Relaxed structures from a DFT study of WI adsorbed on W(110)

They can include metastable forms and reference structures, such as a clean host or a free molecule. Learned potentials proposed many of the starting structures, and made any amorphous part.

A slab (IW65), relaxed in rev-vdW-DF2 with the first 32 atoms held:
66
Lattice="10.9878 0 0 -3.6626 10.3594 0 0 0 25" pbc="T T F"
W 0 0 6
W 2.747 0 6
W 5.494 0 6
W 8.241 0 6
W -0.916 2.59 6
W 1.831 2.59 6
W 4.578 2.59 6
W 7.325 2.59 6
W -1.831 5.18 6
W 0.916 5.18 6
W 3.663 5.18 6
W 6.41 5.18 6
W -2.747 7.769 6
W 0 7.769 6
W 2.747 7.769 6
W 5.494 7.769 6
W 0.916 1.295 8.243
W 3.663 1.295 8.243
W 6.41 1.295 8.243
W 9.156 1.295 8.243
W 0 3.885 8.243
W 2.747 3.885 8.243
W 5.494 3.885 8.243
W 8.241 3.885 8.243
W -0.916 6.475 8.243
W 1.831 6.475 8.243
W 4.578 6.475 8.243
W 7.325 6.475 8.243
W -1.831 9.064 8.243
W 0.916 9.064 8.243
W 3.663 9.064 8.243
W 6.41 9.064 8.243
W 2.744 0 10.495
W 8.235 0.005 10.5
W 10.977 0.014 10.49
W 1.819 2.592 10.486
W 4.563 2.554 10.455
W 7.321 2.585 10.508
W 10.054 2.602 10.505
W -1.83 5.194 10.49
W 0.916 5.18 10.494
W 3.66 5.172 10.492
W 6.413 5.181 10.47
W -2.726 7.798 10.455
W 0.011 7.766 10.496
W 2.762 7.759 10.499
W 5.502 7.776 10.485
W 1.828 10.345 10.482
W 3.665 1.302 12.631
W 5.444 3.863 12.641
W -1.832 9.065 12.629
W 0.916 1.306 12.656
W 6.385 1.277 12.697
W 9.209 1.275 12.695
W -0.007 3.893 12.658
W 2.718 3.896 12.663
W -0.894 6.466 12.662
W 1.846 6.477 12.674
W 7.342 6.506 12.656
W 3.668 9.034 12.655
W 0.921 9.06 12.654
W 6.382 9.083 12.657
W 8.209 3.937 12.791
W 4.6 6.462 12.78
W 6.345 5.224 14.486
I 7.895 2.054 15.062

A slab (IW65), relaxed in rev-vdW-DF2 with the first 32 atoms held:
66
Lattice="10.9878 0 0 -3.6626 10.3594 0 0 0 25" pbc="T T F"
W 0 0 6
W 2.747 0 6
W 5.494 0 6
W 8.241 0 6
W -0.916 2.59 6
W 1.831 2.59 6
W 4.578 2.59 6
W 7.325 2.59 6
W -1.831 5.18 6
W 0.916 5.18 6
W 3.663 5.18 6
W 6.41 5.18 6
W -2.747 7.769 6
W 0 7.769 6
W 2.747 7.769 6
W 5.494 7.769 6
W 0.916 1.295 8.243
W 3.663 1.295 8.243
W 6.41 1.295 8.243
W 9.156 1.295 8.243
W 0 3.885 8.243
W 2.747 3.885 8.243
W 5.494 3.885 8.243
W 8.241 3.885 8.243
W -0.916 6.475 8.243
W 1.831 6.475 8.243
W 4.578 6.475 8.243
W 7.325 6.475 8.243
W -1.831 9.064 8.243
W 0.916 9.064 8.243
W 3.663 9.064 8.243
W 6.41 9.064 8.243
W 2.732 0.011 10.499
W 5.483 0.004 10.496
W 1.834 2.597 10.492
W 4.578 2.59 10.494
W 7.324 2.576 10.49
W 10.068 2.589 10.47
W -1.826 5.184 10.508
W 0.931 5.216 10.455
W 3.675 5.177 10.486
W 6.428 5.167 10.505
W -2.741 7.764 10.5
W 0.004 7.784 10.482
W 2.75 7.769 10.495
W 5.504 7.755 10.49
W 4.558 10.331 10.455
W 7.317 10.353 10.485
W 0.05 3.905 12.641
W 1.829 6.467 12.631
W 3.664 9.064 12.629
W 3.649 1.292 12.674
W 6.388 1.303 12.662
W 9.14 1.263 12.656
W 2.776 3.873 12.663
W 5.501 3.876 12.658
W -0.891 6.493 12.697
W 4.578 6.463 12.656
W 7.273 6.494 12.695
W 6.438 9.046 12.657
W -1.836 9.094 12.655
W 0.911 9.069 12.654
W 0.894 1.307 12.779
W 8.272 3.833 12.792
W -0.858 2.549 14.486
I 8.588 5.713 15.063

A slab (IW65), relaxed in rev-vdW-DF2 with the first 32 atoms held:
66
Lattice="10.9878 0 0 -3.6626 10.3594 0 0 0 25" pbc="T T F"
W 0 0 6
W 2.747 0 6
W 5.494 0 6
W 8.241 0 6
W -0.916 2.59 6
W 1.831 2.59 6
W 4.578 2.59 6
W 7.325 2.59 6
W -1.831 5.18 6
W 0.916 5.18 6
W 3.663 5.18 6
W 6.41 5.18 6
W -2.747 7.769 6
W 0 7.769 6
W 2.747 7.769 6
W 5.494 7.769 6
W 0.916 1.295 8.243
W 3.663 1.295 8.243
W 6.41 1.295 8.243
W 9.156 1.295 8.243
W 0 3.885 8.243
W 2.747 3.885 8.243
W 5.494 3.885 8.243
W 8.241 3.885 8.243
W -0.916 6.475 8.243
W 1.831 6.475 8.243
W 4.578 6.475 8.243
W 7.325 6.475 8.243
W -1.831 9.064 8.243
W 0.916 9.064 8.243
W 3.663 9.064 8.243
W 6.41 9.064 8.243
W 5.494 0 10.493
W 8.233 0.009 10.495
W 1.802 2.564 10.455
W 4.572 2.585 10.492
W 7.31 2.601 10.499
W 10.06 2.582 10.482
W -1.824 5.176 10.5
W 0.912 5.174 10.508
W 3.662 5.184 10.47
W 6.413 5.19 10.485
W -2.73 7.764 10.49
W 0.018 7.757 10.505
W 2.76 7.775 10.49
W 5.514 7.799 10.455
W -0.909 10.349 10.486
W -3.662 10.357 10.495
W 0.922 1.3 12.631
W 2.744 3.832 12.641
W 6.41 9.063 12.629
W 3.683 1.272 12.663
W 6.407 1.309 12.674
W 9.151 1.298 12.654
W -0.009 3.856 12.697
W 8.211 3.88 12.655
W -0.952 6.518 12.696
W 4.602 6.501 12.656
W 7.351 6.454 12.656
W -1.821 9.069 12.656
W 0.926 9.061 12.658
W 3.647 9.082 12.662
W 5.475 3.901 12.779
W 1.891 6.462 12.791
W 3.723 5.136 14.486
I 0.22 5.539 15.063

A slab (IW65), relaxed in rev-vdW-DF2 with the first 32 atoms held:
66
Lattice="10.9878 0 0 -3.6626 10.3594 0 0 0 25" pbc="T T F"
W 0 0 6
W 2.747 0 6
W 5.494 0 6
W 8.241 0 6
W -0.916 2.59 6
W 1.831 2.59 6
W 4.578 2.59 6
W 7.325 2.59 6
W -1.831 5.18 6
W 0.916 5.18 6
W 3.663 5.18 6
W 6.41 5.18 6
W -2.747 7.769 6
W 0 7.769 6
W 2.747 7.769 6
W 5.494 7.769 6
W 0.916 1.295 8.243
W 3.663 1.295 8.243
W 6.41 1.295 8.243
W 9.156 1.295 8.243
W 0 3.885 8.243
W 2.747 3.885 8.243
W 5.494 3.885 8.243
W 8.241 3.885 8.243
W -0.916 6.475 8.243
W 1.831 6.475 8.243
W 4.578 6.475 8.243
W 7.325 6.475 8.243
W -1.831 9.064 8.243
W 0.916 9.064 8.243
W 3.663 9.064 8.243
W 6.41 9.064 8.243
W 2.747 0 10.473
W 5.497 0.008 10.491
W 8.241 0 10.491
W -0.9 2.579 10.498
W 1.837 2.596 10.491
W 4.598 2.618 10.457
W 7.338 2.586 10.492
W -1.823 5.169 10.492
W 0.916 5.18 10.491
W 3.655 5.191 10.492
W 6.41 5.18 10.494
W 8.221 7.742 10.457
W -0.006 7.764 10.491
W 2.731 7.781 10.498
W 5.481 7.773 10.492
W 7.322 10.352 10.491
W 3.705 1.355 12.644
W 5.497 3.889 12.633
W 7.322 6.471 12.633
W -1.874 9.005 12.644
W 6.445 1.288 12.662
W 9.178 1.296 12.666
W 0.007 3.864 12.666
W 2.729 3.916 12.662
W 8.248 3.88 12.658
W -0.897 6.443 12.662
W 1.825 6.495 12.666
W 4.572 6.479 12.658
W 3.641 9.064 12.666
W 6.374 9.071 12.662
W 0.967 1.259 12.766
W 0.864 9.101 12.767
W -0.913 10.357 14.517
I 2.769 -0.001 17.155

A slab (IW65), relaxed in rev-vdW-DF2 with the first 32 atoms held:
66
Lattice="10.9878 0 0 -3.6626 10.3594 0 0 0 25" pbc="T T F"
W 0 0 6
W 2.747 0 6
W 5.494 0 6
W 8.241 0 6
W -0.916 2.59 6
W 1.831 2.59 6
W 4.578 2.59 6
W 7.325 2.59 6
W -1.831 5.18 6
W 0.916 5.18 6
W 3.663 5.18 6
W 6.41 5.18 6
W -2.747 7.769 6
W 0 7.769 6
W 2.747 7.769 6
W 5.494 7.769 6
W 0.916 1.295 8.243
W 3.663 1.295 8.243
W 6.41 1.295 8.243
W 9.156 1.295 8.243
W 0 3.885 8.243
W 2.747 3.885 8.243
W 5.494 3.885 8.243
W 8.241 3.885 8.243
W -0.916 6.475 8.243
W 1.831 6.475 8.243
W 4.578 6.475 8.243
W 7.325 6.475 8.243
W -1.831 9.064 8.243
W 0.916 9.064 8.243
W 3.663 9.064 8.243
W 6.41 9.064 8.243
W 2.749 0.01 10.486
W 5.491 0.004 10.489
W 1.849 2.626 10.462
W 4.583 2.591 10.493
W 7.339 2.58 10.497
W 10.07 2.587 10.479
W -1.827 5.176 10.494
W 0.912 5.189 10.5
W 3.658 5.185 10.506
W 6.418 5.169 10.485
W 5.474 7.74 10.46
W -0.01 7.779 10.5
W 2.738 7.787 10.479
W 8.237 7.764 10.493
W -3.661 10.357 10.47
W 4.576 10.351 10.495
W 0.937 1.321 12.646
W 4.588 6.478 12.626
W 3.685 1.279 12.665
W 6.429 1.3 12.663
W 2.804 3.846 12.67
W -0.049 3.911 12.678
W 5.503 3.888 12.66
W 8.25 3.871 12.667
W 7.343 6.45 12.665
W -0.958 6.527 12.671
W 1.821 6.513 12.684
W 6.379 9.032 12.66
W 0.89 9.062 12.661
W 3.634 9.075 12.657
W 9.193 1.27 12.761
W -1.869 9.099 12.778
W -3.658 10.357 14.49
I 1.445 4.817 14.971
